Relaxed structures from a DFT study of the Si vacancy at the Si core of the Frank partial of vacancy type in SiC (P63mc)

They can include metastable forms and reference structures, such as a clean host or a free molecule. Learned potentials proposed many of the starting structures, and made any amorphous part.

The defect in the perfect supercell (C384Si383, charge +2), relaxed in r2SCAN:
767
Lattice="15.992 -20.1532 0 15.992 20.1532 0 0 0 12.3107" pbc="T T T"
Si 17.771 -17.635 0.001
C 17.77 -15.74 0
Si 15.992 -15.115 -0.001
C 10.661 -13.226 0
C 15.993 -13.227 0
C 21.324 -13.226 0
Si 14.215 -12.595 -0.001
Si 19.547 -12.595 -0.001
C 8.885 -10.701 0
C 14.216 -10.701 0
C 19.547 -10.701 0
Si 10.662 -10.077 0
Si 15.993 -10.077 0.001
Si 21.324 -10.077 0.001
C 10.662 -8.189 -0.001
C 15.992 -8.189 -0.001
C 21.323 -8.189 0
Si 7.109 -7.558 -0.001
Si 12.439 -7.557 0
Si 17.77 -7.558 0.001
Si 23.1 -7.557 0.001
C 12.439 -5.663 -0.001
C 17.769 -5.663 0
C 23.099 -5.663 0
Si 21.322 -5.039 -0.001
Si 26.652 -5.038 -0.001
C 10.663 -3.15 -0.001
C 15.993 -3.151 0
C 21.322 -3.151 0
C 26.649 -3.15 0
Si 19.545 -2.519 -0.001
Si 24.873 -2.518 -0.001
C 8.887 -0.624 -0.001
C 14.216 -0.625 0
C 19.546 -0.625 0
C 24.875 -0.624 0.001
C 30.202 -0.624 0.002
Si 10.665 0.001 0
Si 15.993 -0.001 0.001
Si 21.322 0 0.001
Si 26.651 0.002 0.001
C 10.664 1.888 -0.001
C 15.993 1.887 -0.001
C 21.323 1.888 0
C 26.652 1.889 0
Si 7.112 2.522 -0.001
Si 12.441 2.519 0
Si 17.77 2.519 0.001
Si 23.099 2.52 0.001
Si 28.429 2.521 0.001
C 7.11 4.415 -0.001
C 12.44 4.413 -0.001
C 17.77 4.413 -0.001
C 23.1 4.414 0
C 28.43 4.414 0
Si 21.323 5.038 -0.001
Si 26.653 5.039 -0.001
C 10.662 6.926 0
C 15.993 6.925 -0.001
C 21.323 6.926 0
Si 8.885 7.558 -0.001
Si 24.876 7.558 -0.001
C 14.215 9.45 0
C 8.885 9.452 0
C 19.547 9.45 -0.001
Si 10.662 10.076 0.001
Si 15.993 10.071 0
Si 21.324 10.074 0
C 10.661 11.964 0
Si 12.438 12.594 0
C 12.438 14.49 -0.001
Si 15.994 15.092 0.002
Si 14.202 17.642 0.011
Si 15.104 -17.635 1.541
C 15.104 -15.74 1.539
Si 13.326 -15.115 1.538
Si 18.658 -15.115 1.538
C 13.327 -13.227 1.539
C 18.658 -13.227 1.539
Si 11.55 -12.595 1.538
Si 16.881 -12.595 1.538
C 11.55 -10.701 1.538
C 16.881 -10.702 1.539
C 22.212 -10.701 1.539
Si 7.997 -10.077 1.539
Si 13.328 -10.077 1.539
Si 18.658 -10.077 1.54
C 7.996 -8.189 1.538
C 13.327 -8.189 1.538
C 18.658 -8.189 1.538
C 23.988 -8.188 1.539
Si 9.774 -7.557 1.539
Si 15.104 -7.558 1.539
Si 20.435 -7.557 1.539
Si 25.765 -7.557 1.539
C 9.773 -5.663 1.538
C 15.104 -5.663 1.538
C 20.434 -5.663 1.539
C 25.764 -5.663 1.538
Si 7.996 -5.038 1.536
Si 13.327 -5.039 1.537
Si 18.657 -5.039 1.538
Si 23.987 -5.038 1.538
C 2.861 -3.213 1.53
C 13.328 -3.151 1.538
C 18.657 -3.151 1.539
C 23.986 -3.15 1.539
C 29.309 -3.15 1.54
C 7.999 -3.15 1.538
Si 6.222 -2.516 1.536
Si 11.552 -2.518 1.537
Si 16.881 -2.519 1.538
Si 22.209 -2.519 1.538
Si 27.533 -2.517 1.538
C 6.222 -0.623 1.538
C 11.552 -0.625 1.538
C 16.881 -0.625 1.539
C 22.21 -0.625 1.539
C 27.54 -0.623 1.54
C 0.895 -0.439 1.55
Si 2.69 -0.006 1.542
Si 8 0.002 1.539
Si 13.329 0 1.539
Si 18.658 -0.001 1.54
Si 23.987 0.001 1.54
Si 29.316 0.006 1.54
C 2.675 1.895 1.539
C 7.999 1.889 1.538
C 13.328 1.888 1.538
C 18.658 1.887 1.539
C 23.987 1.888 1.539
C 29.317 1.891 1.54
Si 4.451 2.525 1.539
Si 9.776 2.52 1.539
Si 15.105 2.519 1.539
Si 20.435 2.519 1.54
Si 25.764 2.521 1.54
C 4.446 4.417 1.538
C 9.775 4.414 1.538
C 15.105 4.413 1.538
C 20.435 4.413 1.538
C 25.765 4.414 1.539
Si 7.998 5.039 1.537
Si 13.328 5.037 1.537
Si 18.658 5.037 1.538
Si 23.988 5.038 1.538
C 7.997 6.927 1.539
C 13.327 6.925 1.538
C 18.658 6.925 1.538
C 23.988 6.926 1.539
Si 6.22 7.559 1.538
Si 11.55 7.557 1.538
Si 16.881 7.555 1.538
Si 22.211 7.557 1.538
C 16.881 9.449 1.538
C 11.55 9.451 1.539
C 22.212 9.451 1.538
Si 7.997 10.077 1.54
Si 13.327 10.073 1.539
Si 18.658 10.072 1.539
C 13.326 11.962 1.538
C 18.658 11.96 1.537
Si 15.102 12.588 1.538
Si 20.437 12.588 1.538
C 15.101 14.481 1.536
C 20.442 14.483 1.536
Si 13.325 15.114 1.537
Si 18.646 15.097 1.532
C 15.989 -18.259 3.085
Si 17.77 -17.634 3.079
C 17.77 -15.739 3.077
Si 15.992 -15.115 3.077
C 10.661 -13.226 3.078
C 15.992 -13.227 3.078
C 21.324 -13.226 3.078
Si 14.215 -12.595 3.077
Si 19.547 -12.595 3.077
C 8.885 -10.701 3.077
C 14.216 -10.701 3.078
C 19.547 -10.701 3.078
Si 10.662 -10.077 3.078
Si 15.993 -10.077 3.078
Si 21.324 -10.077 3.079
C 10.662 -8.189 3.077
C 15.992 -8.189 3.077
C 21.323 -8.189 3.077
Si 7.109 -7.558 3.077
Si 12.439 -7.557 3.078
Si 17.77 -7.558 3.078
Si 23.1 -7.557 3.078
C 7.108 -5.663 3.076
C 12.439 -5.663 3.077
C 17.769 -5.663 3.077
C 23.099 -5.663 3.078
Si 5.331 -5.038 3.075
Si 10.662 -5.038 3.076
Si 15.992 -5.039 3.076
Si 21.322 -5.039 3.077
Si 26.651 -5.038 3.077
C 10.663 -3.15 3.077
C 15.993 -3.151 3.077
C 21.322 -3.151 3.078
C 5.342 -3.15 3.08
C 26.649 -3.149 3.078
Si 3.555 -2.502 3.093
Si 8.887 -2.518 3.076
Si 14.216 -2.519 3.076
Si 19.545 -2.519 3.077
Si 24.872 -2.518 3.077
C 3.563 -0.619 3.085
C 8.887 -0.624 3.077
C 14.216 -0.625 3.077
C 19.546 -0.625 3.078
C 24.874 -0.624 3.078
C 30.198 -0.619 3.081
Si 5.34 0.003 3.08
Si 10.665 0.001 3.078
Si 15.993 -0.001 3.078
Si 21.322 0 3.079
Si 26.65 0.002 3.079
Si 31.975 -0.006 3.1
C 5.335 1.89 3.078
C 10.664 1.888 3.077
C 15.993 1.887 3.077
C 21.323 1.888 3.078
C 26.652 1.889 3.078
Si 7.112 2.522 3.078
Si 12.441 2.519 3.078
Si 17.77 2.519 3.078
Si 23.099 2.52 3.079
Si 28.429 2.522 3.079
C 7.11 4.415 3.077
C 12.44 4.413 3.077
C 17.77 4.413 3.077
C 23.1 4.414 3.077
C 28.43 4.415 3.078
Si 5.333 5.04 3.077
Si 10.663 5.038 3.076
Si 15.993 5.037 3.076
Si 21.323 5.038 3.077
Si 26.652 5.039 3.077
C 10.662 6.926 3.077
C 15.993 6.925 3.077
C 21.323 6.926 3.077
Si 8.885 7.558 3.077
Si 14.215 7.556 3.076
Si 19.546 7.556 3.077
Si 24.876 7.558 3.077
C 14.215 9.45 3.077
C 8.885 9.452 3.078
C 19.547 9.45 3.077
Si 10.662 10.076 3.078
Si 15.993 10.072 3.078
Si 21.324 10.074 3.078
C 10.661 11.964 3.077
C 15.992 11.96 3.077
C 21.324 11.963 3.078
Si 12.438 12.595 3.078
Si 17.77 12.589 3.077
C 12.438 14.49 3.076
C 17.769 14.486 3.075
Si 15.994 15.097 3.064
Si 14.192 17.65 3.068
C 15.889 16.94 3.241
Si 15.1 -17.629 4.623
C 15.102 -15.736 4.618
Si 13.325 -15.113 4.616
Si 18.658 -15.114 4.615
C 13.327 -13.226 4.617
C 18.658 -13.227 4.616
Si 11.549 -12.595 4.616
Si 16.881 -12.595 4.616
C 11.55 -10.701 4.616
C 16.881 -10.701 4.616
C 22.212 -10.701 4.617
Si 7.997 -10.077 4.617
Si 13.327 -10.077 4.617
Si 18.658 -10.077 4.617
C 7.997 -8.189 4.615
C 13.327 -8.189 4.616
C 18.658 -8.189 4.616
C 23.988 -8.188 4.616
Si 9.774 -7.557 4.616
Si 15.104 -7.558 4.617
Si 20.435 -7.557 4.617
Si 25.765 -7.557 4.617
C 9.774 -5.663 4.615
C 15.104 -5.663 4.616
C 20.434 -5.663 4.616
C 25.764 -5.663 4.616
Si 7.997 -5.038 4.615
Si 13.327 -5.039 4.615
Si 18.657 -5.039 4.615
Si 23.987 -5.038 4.616
C 8.001 -3.15 4.616
C 13.328 -3.151 4.616
C 18.657 -3.151 4.617
C 23.986 -3.15 4.617
C 29.306 -3.15 4.623
C 2.669 -3.148 4.619
Si 6.226 -2.515 4.62
Si 11.552 -2.519 4.615
Si 16.881 -2.519 4.615
Si 22.209 -2.519 4.616
Si 27.53 -2.516 4.617
C 0.892 -0.619 4.626
C 6.225 -0.623 4.618
C 11.552 -0.625 4.616
C 16.881 -0.625 4.616
C 22.21 -0.625 4.617
C 27.537 -0.623 4.619
Si 2.669 0.008 4.62
Si 8.002 0.002 4.617
Si 13.329 0 4.617
Si 18.658 -0.001 4.617
Si 23.986 0.001 4.618
Si 29.313 0.003 4.622
C 2.667 1.891 4.617
C 7.999 1.889 4.616
C 13.328 1.887 4.616
C 18.658 1.887 4.616
C 23.987 1.888 4.617
C 29.316 1.89 4.619
Si 4.446 2.523 4.617
Si 9.776 2.521 4.617
Si 15.105 2.519 4.617
Si 20.435 2.519 4.617
Si 25.764 2.521 4.618
C 4.444 4.415 4.616
C 9.775 4.414 4.616
C 15.105 4.413 4.616
C 20.435 4.413 4.616
C 25.765 4.414 4.617
Si 7.998 5.039 4.615
Si 13.328 5.037 4.615
Si 18.658 5.037 4.615
Si 23.988 5.038 4.616
C 7.997 6.927 4.616
C 13.328 6.925 4.616
C 18.658 6.925 4.616
C 23.988 6.926 4.616
Si 6.22 7.559 4.616
Si 11.55 7.557 4.615
Si 16.881 7.556 4.615
Si 22.211 7.557 4.616
C 16.881 9.45 4.616
C 11.55 9.451 4.616
C 22.212 9.451 4.616
Si 7.997 10.077 4.617
Si 13.327 10.073 4.617
Si 18.659 10.074 4.617
C 13.325 11.962 4.616
C 18.658 11.964 4.615
Si 15.103 12.588 4.617
Si 20.435 12.595 4.616
C 15.099 14.482 4.62
C 20.434 14.491 4.614
Si 13.324 15.115 4.614
Si 18.657 15.116 4.613
Si 16.897 17.652 4.62
Si 15.991 -20.15 6.162
C 15.992 -18.263 6.158
Si 17.77 -17.631 6.157
C 17.769 -15.738 6.155
Si 15.992 -15.113 6.155
C 10.661 -13.226 6.155
C 15.992 -13.226 6.156
C 21.324 -13.226 6.155
Si 14.215 -12.595 6.155
Si 19.547 -12.595 6.154
C 8.885 -10.701 6.155
C 14.216 -10.701 6.155
C 19.547 -10.701 6.155
Si 10.662 -10.077 6.156
Si 15.993 -10.077 6.156
Si 21.324 -10.076 6.156
C 10.662 -8.189 6.154
C 15.992 -8.189 6.155
C 21.323 -8.189 6.155
Si 7.109 -7.557 6.155
Si 12.439 -7.557 6.155
Si 17.77 -7.557 6.156
Si 23.1 -7.557 6.156
C 7.108 -5.662 6.154
C 12.439 -5.663 6.154
C 17.769 -5.663 6.155
C 23.099 -5.663 6.155
Si 5.332 -5.038 6.153
Si 10.663 -5.039 6.154
Si 15.992 -5.039 6.154
Si 21.322 -5.039 6.154
Si 26.651 -5.039 6.154
C 10.664 -3.151 6.154
C 15.993 -3.151 6.155
C 21.322 -3.151 6.156
C 26.649 -3.151 6.158
C 5.334 -3.149 6.155
Si 3.559 -2.515 6.156
Si 8.889 -2.518 6.154
Si 14.216 -2.519 6.154
Si 19.545 -2.519 6.155
Si 24.872 -2.518 6.155
C 3.557 -0.622 6.156
C 8.888 -0.624 6.155
C 14.217 -0.625 6.155
C 19.546 -0.625 6.155
C 24.874 -0.624 6.156
C 30.207 -0.623 6.157
Si 5.335 0.003 6.156
Si 10.665 0.001 6.156
Si 15.994 -0.001 6.156
Si 21.322 0 6.156
Si 26.65 0.002 6.158
C 5.333 1.89 6.155
C 10.664 1.888 6.155
C 15.993 1.887 6.155
C 21.323 1.888 6.155
C 26.652 1.889 6.156
Si 7.111 2.521 6.155
Si 12.441 2.519 6.156
Si 17.77 2.519 6.156
Si 23.099 2.52 6.156
Si 28.428 2.521 6.158
C 7.109 4.415 6.155
C 12.44 4.413 6.155
C 17.77 4.413 6.155
C 23.1 4.414 6.155
C 28.429 4.415 6.156
Si 5.332 5.04 6.154
Si 10.663 5.038 6.154
Si 15.993 5.037 6.154
Si 21.323 5.038 6.154
Si 26.652 5.039 6.155
C 10.662 6.926 6.155
C 15.993 6.925 6.155
C 21.323 6.926 6.155
Si 8.885 7.558 6.154
Si 14.216 7.556 6.154
Si 19.546 7.557 6.154
Si 24.876 7.558 6.154
C 8.885 9.452 6.155
C 14.216 9.451 6.155
C 19.547 9.451 6.155
Si 10.662 10.076 6.156
Si 15.994 10.073 6.156
Si 21.324 10.076 6.155
C 10.661 11.964 6.155
C 15.993 11.962 6.155
C 21.323 11.965 6.154
Si 12.438 12.595 6.156
Si 17.77 12.595 6.155
C 12.437 14.49 6.155
C 17.769 14.491 6.152
Si 15.992 15.114 6.152
C 15.991 17.003 6.162
Si 14.213 17.637 6.154
Si 15.103 -17.632 7.697
C 15.103 -15.738 7.695
Si 13.326 -15.114 7.694
Si 18.658 -15.113 7.693
C 13.327 -13.226 7.694
C 18.658 -13.226 7.694
Si 11.55 -12.595 7.693
Si 16.881 -12.594 7.694
C 11.55 -10.701 7.694
C 16.881 -10.701 7.694
C 22.212 -10.701 7.694
Si 7.997 -10.077 7.694
Si 13.327 -10.077 7.695
Si 18.658 -10.077 7.695
C 7.997 -8.188 7.693
C 13.327 -8.189 7.693
C 18.658 -8.189 7.694
C 23.988 -8.189 7.694
Si 9.774 -7.557 7.694
Si 15.104 -7.557 7.695
Si 20.435 -7.557 7.695
Si 25.765 -7.558 7.695
C 9.774 -5.663 7.693
C 15.104 -5.663 7.694
C 20.434 -5.663 7.694
C 25.764 -5.663 7.694
Si 7.997 -5.038 7.692
Si 13.328 -5.039 7.692
Si 18.657 -5.039 7.693
Si 23.986 -5.039 7.693
C 13.328 -3.151 7.694
C 18.657 -3.151 7.694
C 23.986 -3.151 7.695
C 29.318 -3.15 7.695
C 2.669 -3.149 7.692
C 7.999 -3.15 7.692
Si 6.224 -2.517 7.691
Si 11.553 -2.518 7.692
Si 16.881 -2.519 7.693
Si 22.209 -2.519 7.694
Si 27.539 -2.518 7.694
C 0.891 -0.622 7.696
C 6.222 -0.623 7.693
C 11.553 -0.625 7.693
C 16.881 -0.625 7.694
C 22.21 -0.625 7.695
C 27.541 -0.624 7.695
Si 2.668 0.004 7.695
Si 8 0.002 7.694
Si 13.329 0 7.695
Si 18.658 0 7.695
Si 23.986 0.001 7.696
Si 29.317 0.001 7.697
C 2.667 1.891 7.694
C 7.998 1.889 7.693
C 13.329 1.888 7.693
C 18.658 1.887 7.694
C 23.987 1.888 7.695
C 29.318 1.889 7.695
Si 4.444 2.522 7.694
Si 9.776 2.52 7.694
Si 15.105 2.519 7.695
Si 20.435 2.519 7.695
Si 25.763 2.521 7.696
C 4.443 4.415 7.694
C 9.774 4.414 7.693
C 15.105 4.413 7.693
C 20.435 4.413 7.694
C 25.764 4.414 7.694
Si 7.997 5.039 7.693
Si 13.328 5.037 7.693
Si 18.658 5.037 7.693
Si 23.987 5.039 7.693
C 7.997 6.927 7.694
C 13.328 6.925 7.694
C 18.658 6.925 7.694
C 23.988 6.927 7.694
Si 6.22 7.559 7.693
Si 11.551 7.557 7.693
Si 16.881 7.556 7.693
Si 22.211 7.558 7.693
C 16.882 9.45 7.693
C 11.551 9.452 7.694
C 22.212 9.452 7.693
Si 7.997 10.077 7.695
Si 13.328 10.075 7.695
Si 18.659 10.075 7.694
C 13.327 11.964 7.693
C 18.658 11.964 7.692
Si 15.104 12.594 7.694
Si 20.436 12.596 7.693
C 15.104 14.489 7.692
C 20.435 14.491 7.692
Si 13.326 15.114 7.693
Si 18.658 15.115 7.691
Si 16.886 17.639 7.694
C 15.993 -18.265 9.233
Si 17.77 -17.631 9.233
C 17.769 -15.738 9.233
Si 15.992 -15.113 9.232
C 10.661 -13.226 9.233
C 15.992 -13.226 9.233
C 21.324 -13.226 9.233
Si 14.215 -12.595 9.232
Si 19.547 -12.595 9.232
C 8.885 -10.701 9.232
C 14.216 -10.701 9.233
C 19.547 -10.701 9.233
Si 10.662 -10.077 9.233
Si 15.993 -10.077 9.234
Si 21.324 -10.076 9.234
C 10.662 -8.189 9.232
C 15.992 -8.189 9.233
C 21.323 -8.189 9.233
Si 7.109 -7.557 9.232
Si 12.439 -7.557 9.233
Si 17.77 -7.557 9.233
Si 23.1 -7.557 9.234
C 7.108 -5.662 9.231
C 12.439 -5.663 9.232
C 17.769 -5.663 9.233
C 23.099 -5.663 9.233
Si 5.332 -5.038 9.23
Si 10.663 -5.039 9.231
Si 15.992 -5.039 9.232
Si 21.322 -5.039 9.232
Si 26.652 -5.039 9.232
C 10.664 -3.151 9.232
C 15.993 -3.151 9.233
C 21.322 -3.151 9.233
C 26.65 -3.151 9.232
C 5.335 -3.149 9.229
Si 3.56 -2.516 9.226
Si 8.889 -2.517 9.229
Si 14.216 -2.519 9.232
Si 19.545 -2.519 9.232
Si 24.873 -2.518 9.232
C 3.557 -0.622 9.232
C 8.888 -0.624 9.232
C 14.217 -0.625 9.233
C 19.546 -0.625 9.233
C 24.875 -0.624 9.233
C 30.208 -0.624 9.235
Si 0 0.001 9.233
Si 5.335 0.003 9.232
Si 10.665 0.001 9.233
Si 15.994 -0.001 9.234
Si 21.322 0 9.234
Si 26.651 0.001 9.234
C 5.333 1.89 9.232
C 10.664 1.888 9.232
C 15.993 1.887 9.232
C 21.323 1.888 9.233
C 26.652 1.889 9.233
Si 7.111 2.521 9.233
Si 12.441 2.52 9.233
Si 17.77 2.519 9.233
Si 23.099 2.52 9.234
Si 28.429 2.521 9.234
C 7.109 4.415 9.232
C 12.44 4.413 9.232
C 17.77 4.413 9.232
C 23.099 4.414 9.233
C 28.43 4.414 9.233
Si 5.332 5.04 9.232
Si 10.663 5.038 9.231
Si 15.993 5.037 9.232
Si 21.323 5.038 9.232
Si 26.652 5.039 9.232
C 10.662 6.926 9.232
C 15.993 6.925 9.232
C 21.323 6.926 9.232
Si 8.885 7.558 9.232
Si 14.216 7.556 9.232
Si 19.546 7.557 9.232
Si 24.876 7.558 9.232
C 8.885 9.452 9.233
C 14.216 9.45 9.232
C 19.547 9.451 9.232
Si 10.662 10.076 9.233
Si 15.994 10.072 9.232
Si 21.324 10.076 9.233
C 10.661 11.964 9.232
C 15.994 11.96 9.23
C 21.323 11.965 9.231
Si 12.438 12.595 9.233
Si 17.77 12.594 9.232
C 12.437 14.489 9.232
C 17.77 14.49 9.231
Si 15.992 15.113 9.232
C 15.992 17.002 9.226
Si 14.215 17.635 9.234
Si 15.102 -17.632 10.77
C 15.103 -15.738 10.771
Si 13.326 -15.114 10.771
Si 18.658 -15.114 10.771
C 13.327 -13.226 10.772
C 18.658 -13.227 10.772
Si 11.55 -12.595 10.771
Si 16.881 -12.595 10.771
C 11.55 -10.701 10.771
C 16.881 -10.701 10.772
C 22.212 -10.701 10.772
Si 7.997 -10.077 10.772
Si 13.328 -10.077 10.773
Si 18.658 -10.077 10.773
C 7.997 -8.189 10.77
C 13.327 -8.189 10.771
C 18.658 -8.189 10.771
C 23.988 -8.189 10.771
Si 9.774 -7.557 10.772
Si 15.104 -7.557 10.772
Si 20.435 -7.557 10.773
Si 25.765 -7.557 10.772
C 9.774 -5.663 10.77
C 15.104 -5.663 10.771
C 20.434 -5.663 10.772
C 25.765 -5.663 10.771
Si 7.998 -5.038 10.768
Si 13.327 -5.039 10.77
Si 18.657 -5.039 10.771
Si 23.987 -5.038 10.771
C 8.002 -3.15 10.769
C 13.328 -3.151 10.771
C 18.657 -3.151 10.772
C 23.986 -3.15 10.772
C 29.31 -3.151 10.768
C 2.672 -3.15 10.763
Si 6.228 -2.515 10.762
Si 11.552 -2.518 10.77
Si 16.881 -2.519 10.771
Si 22.209 -2.519 10.771
Si 27.534 -2.517 10.771
C 0.894 -0.624 10.769
C 6.225 -0.622 10.768
C 11.552 -0.625 10.771
C 16.881 -0.625 10.772
C 22.21 -0.625 10.772
C 27.539 -0.624 10.772
Si 2.669 0.007 10.771
Si 8.002 0.002 10.771
Si 13.329 0 10.772
Si 18.658 -0.001 10.773
Si 23.987 0.001 10.773
Si 29.316 0 10.772
C 2.667 1.891 10.771
C 7.999 1.889 10.77
C 13.328 1.888 10.771
C 18.658 1.887 10.772
C 23.987 1.888 10.772
C 29.317 1.888 10.772
Si 4.445 2.522 10.772
Si 9.776 2.521 10.772
Si 15.105 2.519 10.772
Si 20.435 2.519 10.773
Si 25.764 2.521 10.773
C 4.444 4.415 10.771
C 9.775 4.414 10.771
C 15.105 4.413 10.771
C 20.435 4.413 10.771
C 25.765 4.414 10.772
Si 7.998 5.039 10.77
Si 13.328 5.037 10.77
Si 18.658 5.037 10.77
Si 23.987 5.038 10.771
C 7.997 6.927 10.771
C 13.327 6.925 10.771
C 18.658 6.925 10.771
C 23.988 6.926 10.772
Si 6.22 7.559 10.771
Si 11.55 7.557 10.771
Si 16.881 7.556 10.77
Si 22.211 7.557 10.77
C 16.881 9.45 10.771
C 11.55 9.451 10.772
C 22.212 9.451 10.771
Si 7.997 10.076 10.773
Si 13.326 10.073 10.772
Si 18.659 10.073 10.771
C 13.325 11.96 10.771
C 18.659 11.962 10.769
Si 15.102 12.585 10.768
Si 20.436 12.595 10.77
C 15.099 14.475 10.763
C 20.435 14.49 10.77
Si 13.326 15.113 10.771
Si 18.658 15.114 10.769
Si 16.898 17.643 10.768
C 15.902 16.928 12.154
C 15.991 -18.263 12.308
C 7.109 -5.663 12.308
Si 5.332 -5.038 12.306
Si 10.662 -5.038 12.309
Si 15.992 -5.039 12.309
C 5.345 -3.15 12.303
Si 3.559 -2.503 12.285
Si 8.887 -2.517 12.308
Si 14.216 -2.519 12.309
C 3.563 -0.619 12.305
Si 5.34 0.004 12.308
C 5.335 1.89 12.309
Si 5.333 5.04 12.309
Si 10.663 5.038 12.309
Si 15.993 5.037 12.309
Si 14.215 7.556 12.309
Si 19.546 7.556 12.309
C 15.992 11.959 12.309
C 21.324 11.963 12.308
Si 17.77 12.588 12.308
C 17.77 14.481 12.306
Si 15.985 20.141 12.299
